Relaxed structures: Pmc21 InGaN2(110) [wurtzite (10-10)] on Cmcm InPO4(010)

1 cell of InGaN2(110) on 1 of InPO4(010), with [001] along [100]; the film is strained by +0.7% and −2.2% in the plane and +0.6% along its normal. The learned potential PET-MAD placed the film on the substrate, for up to three pairs of terminations. DFT then relaxed up to 6 Å on each side of the interface, with the rest of the substrate held and the rest of the film rigid, and the same atoms of each slab alone.

The interface (16 Ga, 26 In, 32 N, 40 O and 10 P atoms), relaxed in r2SCAN+rVV10:
124
Lattice="5.3292 0 0 0 6.7833 0 0 0 56" pbc="T T F"
O 3.401 3.789 7.341
O 3.394 6.385 7.337
P 2.889 5.087 7.971
O 1.306 5.084 8.225
In 5.055 3.429 8.878
In 5.054 6.747 8.878
O 1.202 1.693 9.032
O 3.814 1.696 9.084
O 3.697 5.09 9.341
P 2.501 1.695 9.963
O 2.547 0.417 10.764
O 2.547 2.973 10.763
O 0.037 3.777 10.919
O 0.035 6.397 10.919
P 0.006 5.087 11.681
O 1.273 5.088 12.586
O 4.056 5.088 12.586
In 2.665 0 12.821
In 2.665 3.392 12.821
O 1.273 1.696 13.056
O 4.056 1.696 13.056
P 0 1.696 13.965
O 0 0.405 14.752
O 0 2.986 14.752
O 2.665 3.797 14.862
O 2.665 6.378 14.862
P 2.665 5.088 15.649
O 1.392 5.088 16.558
O 3.937 5.088 16.558
In 0 0 16.793
In 0 3.392 16.793
O 1.392 1.696 17.028
O 3.937 1.696 17.028
P 2.665 1.696 17.937
O 2.665 0.405 18.724
O 2.665 2.986 18.724
O 0 3.797 18.835
O 0 6.378 18.835
P 0 5.088 19.621
O 1.273 5.088 20.53
O 4.056 5.088 20.53
In 2.665 0 20.765
In 2.665 3.392 20.765
O 1.273 1.696 21
O 4.056 1.696 21
P 5.327 1.684 21.921
O 5.307 0.351 22.648
O 5.315 3.008 22.676
O 2.703 3.788 22.836
O 2.751 6.363 22.821
P 2.756 5.081 23.606
O 1.482 1.604 24.243
O 1.464 5.115 24.522
O 4.018 5.062 24.558
O 4.131 1.692 24.709
In 0.202 3.412 24.766
In 0.104 6.736 24.771
P 2.675 1.676 25.18
O 2.448 3.028 25.846
O 2.504 0.414 26.026
N 0.133 3.584 27.111
N 5.255 6.752 27.099
Ga 3.428 0.111 27.614
In 3.425 3.557 27.566
In 0.695 1.726 28.127
Ga 0.675 5.231 28.075
N 2.585 5.325 28.27
N 2.816 1.726 28.506
N 0.155 5.263 30.077
N 5.3 1.647 30.205
Ga 3.367 1.751 30.332
In 3.331 5.198 30.27
Ga 0.684 0.102 31.131
N 2.609 0.185 31.151
In 0.662 3.428 31.166
N 2.824 3.38 31.282
N 0.178 0.136 33.078
In 3.349 0.075 33.11
N 5.294 3.321 33.205
Ga 3.367 3.414 33.155
N 2.63 1.853 34.032
Ga 0.702 1.762 34.082
In 0.684 5.1 34.126
N 2.842 5.041 34.159
In 3.349 1.744 36.028
N 0.178 1.805 35.995
N 5.294 4.99 36.123
Ga 3.367 5.083 36.073
N 2.63 3.522 36.95
Ga 0.702 3.431 37
In 0.684 6.769 37.044
N 2.842 6.71 37.077
In 3.349 3.413 38.945
N 0.178 3.474 38.913
N 5.294 6.659 39.041
Ga 3.367 6.752 38.991
Ga 0.702 5.1 39.918
N 2.63 5.191 39.867
N 2.842 1.595 39.995
In 0.684 1.655 39.962
N 0.178 5.143 41.831
Ga 3.367 1.638 41.908
In 3.349 5.082 41.863
N 5.294 1.545 41.958
N 2.63 0.077 42.785
Ga 0.702 6.769 42.836
In 0.684 3.324 42.879
N 2.842 3.264 42.913
N 0.168 0.035 44.74
Ga 3.351 3.303 44.824
In 3.334 6.762 44.802
N 5.285 3.221 44.88
Ga 0.716 1.653 45.696
N 2.631 1.757 45.718
N 2.847 4.922 45.808
In 0.689 5.008 45.751
N 0.139 1.69 47.632
In 3.328 1.678 47.789
N 5.256 4.892 47.821
Ga 3.32 4.961 47.792
Ga 0.838 3.321 48.308
N 2.847 6.601 48.634
In 0.801 6.662 48.559
N 2.608 3.435 48.664

The slab of Cmcm InPO4(010) alone (10 In, 40 O and 10 P atoms), relaxed in r2SCAN+rVV10:
60
Lattice="5.3292 0 0 0 6.7833 0 0 0 33.6" pbc="T T F"
O 3.401 3.789 7.048
O 3.394 6.385 7.044
P 2.889 5.087 7.678
O 1.306 5.084 7.932
In 5.055 3.429 8.585
In 5.054 6.747 8.585
O 1.202 1.693 8.739
O 3.814 1.696 8.791
O 3.697 5.09 9.048
P 2.501 1.695 9.67
O 2.547 0.417 10.471
O 2.547 2.973 10.47
O 0.037 3.777 10.626
O 0.035 6.397 10.626
P 0.006 5.087 11.388
O 1.273 5.088 12.293
O 4.056 5.088 12.293
In 2.665 0 12.528
In 2.665 3.392 12.528
O 1.273 1.696 12.763
O 4.056 1.696 12.763
P 0 1.696 13.672
O 0 0.405 14.459
O 0 2.986 14.459
O 2.665 3.797 14.569
O 2.665 6.378 14.569
P 2.665 5.088 15.356
O 1.392 5.088 16.265
O 3.937 5.088 16.265
In 0 0 16.5
In 0 3.392 16.5
O 1.392 1.696 16.735
O 3.937 1.696 16.735
P 2.665 1.696 17.644
O 2.665 0.405 18.431
O 2.665 2.986 18.431
O 0 3.797 18.541
O 0 6.378 18.541
P 0 5.088 19.328
O 1.273 5.088 20.237
O 4.056 5.088 20.237
In 2.665 0 20.472
In 2.665 3.392 20.472
O 1.273 1.696 20.707
O 4.056 1.696 20.707
P 0.001 1.648 21.606
O 0.001 0.28 22.253
O 0.022 2.88 22.481
O 2.563 6.278 22.527
O 2.698 3.717 22.551
P 2.662 5.007 23.35
O 3.999 5.062 24.188
O 1.399 4.963 24.31
In 0.171 6.684 24.273
O 3.875 1.214 24.384
In 5.012 3.17 24.517
O 1.325 1.701 24.834
P 2.807 1.555 25.544
O 3.328 2.974 25.874
O 2.706 0.469 26.527

The strained slab of Pmc21 InGaN2(110) [wurtzite (10-10)] alone (16 Ga, 16 In and 32 N atoms), relaxed in r2SCAN+rVV10:
64
Lattice="5.3292 0 0 0 6.7833 0 0 0 34.56" pbc="T T F"
N 0.186 3.594 6.646
N 5.276 6.758 6.61
In 3.465 3.533 6.696
Ga 3.506 0.09 6.979
In 0.669 1.732 7.482
Ga 0.658 5.234 7.48
N 2.595 5.296 7.462
N 2.808 1.731 7.646
In 3.353 5.186 9.521
N 0.177 5.274 9.472
N 5.296 1.652 9.558
Ga 3.382 1.763 9.577
Ga 0.688 0.11 10.448
N 2.623 0.193 10.393
In 0.666 3.431 10.471
N 2.83 3.377 10.539
N 0.178 0.147 12.363
In 3.35 0.085 12.395
Ga 3.368 3.424 12.44
N 5.295 3.332 12.49
N 2.63 1.863 13.317
Ga 0.703 1.772 13.367
In 0.684 5.111 13.411
N 2.842 5.051 13.444
N 0.178 1.816 15.281
In 3.35 1.754 15.313
N 5.295 5.001 15.408
Ga 3.368 5.093 15.358
N 2.63 3.532 16.235
Ga 0.703 3.441 16.285
In 0.684 6.78 16.329
N 2.842 6.72 16.362
In 3.35 3.423 18.231
N 0.178 3.485 18.199
N 5.295 6.67 18.326
Ga 3.368 6.763 18.276
In 0.684 1.666 19.247
Ga 0.703 5.11 19.203
N 2.63 5.201 19.153
N 2.842 1.606 19.28
In 3.35 5.093 21.149
N 0.178 5.154 21.116
Ga 3.368 1.648 21.194
N 5.295 1.556 21.244
N 2.63 0.087 22.071
Ga 0.703 6.779 22.121
In 0.684 3.335 22.165
N 2.842 3.275 22.198
N 0.168 0.046 24.026
Ga 3.352 3.313 24.11
In 3.335 6.772 24.088
N 5.286 3.231 24.166
Ga 0.716 1.664 24.982
N 2.631 1.767 25.003
In 0.69 5.018 25.036
N 2.847 4.933 25.093
N 0.14 1.7 26.918
In 3.329 1.688 27.074
N 5.257 4.902 27.106
Ga 3.321 4.972 27.077
Ga 0.839 3.331 27.593
In 0.801 6.673 27.844
N 2.609 3.446 27.95
N 2.847 6.612 27.919
